Relaxed point defects in BiRb3S3 (P213)

Each is one defect in a periodic cell, named by the atoms that it adds and removes. Nearby atoms may have rearranged, and its site needn't be the most stable one. Unless it was free, the lattice is the bulk crystal's, which may come from another functional.

Bi in place of one Rb atom (Bi9Rb23S24, charge +1, atomic moments summing to 0.7 μB), loosely relaxed in r2SCAN:
56
Lattice="9.8987 9.8987 0 9.8987 0 -9.8987 0 9.8987 -9.8987" pbc="T T T"
Rb 10.417 10.45 -19.241
Bi 16.949 17.949 -17.526
Bi 12.589 12.645 -17.041
S 15.946 14.82 -16.787
S 10.131 12.39 -16.377
Rb 19.283 15.389 -15.555
Rb 10.407 9.21 -15.467
S 7.159 7.943 -14.951
S 12.755 16.151 -14.573
Bi 15.546 15.428 -14.366
Rb 14.232 9.348 -14.225
Rb 14.228 19.292 -14.214
S 15.006 12.592 -13.501
Rb 11.594 12.963 -13.065
Bi 17.477 12.192 -12.916
S 8.107 4.771 -12.643
Bi 7.713 12.105 -12.61
S 11.346 9.56 -12.319
S 8.463 14.518 -12.338
Bi 12.268 16.83 -12.093
Bi 12.067 7.14 -12.039
Rb 8.115 8.144 -11.603
S 4.748 7.356 -11.427
S 14.486 7.414 -11.31
Rb 4.248 10.531 -10.552
Rb 14.14 10.629 -10.595
S 17.366 11.41 -10.534
Rb 15.4 14.238 -10.442
Rb 5.575 14.297 -10.284
S 7.435 11.382 -10.193
S 12.364 3.442 -9.589
S 12.343 13.436 -9.505
Rb 9.185 4.297 -9.364
Rb 10.5 10.497 -9.26
Rb 9.153 14.148 -9.117
S 9.582 7.43 -8.403
S 9.382 17.369 -8.382
Rb 13.077 6.725 -8.121
Rb 3.171 6.768 -8.025
Bi 7.164 7.728 -7.68
S 6.435 5.319 -7.413
S 3.37 10.199 -7.376
S 13.448 10.278 -7.398
Bi 12.679 12.682 -7.1
Rb 6.658 11.52 -6.791
Rb 6.705 1.968 -6.731
S 10.283 12.335 -6.335
Rb 10.65 9.162 -5.633
Rb 9.402 5.564 -5.509
S 7.428 8.452 -5.256
S 2.45 6.433 -4.563
Rb 5.658 5.679 -4.207
S 5.296 2.509 -3.411
Rb 1.878 3.179 -3.157
S 11.383 9.275 -2.419
Rb 8.105 8.072 -1.78
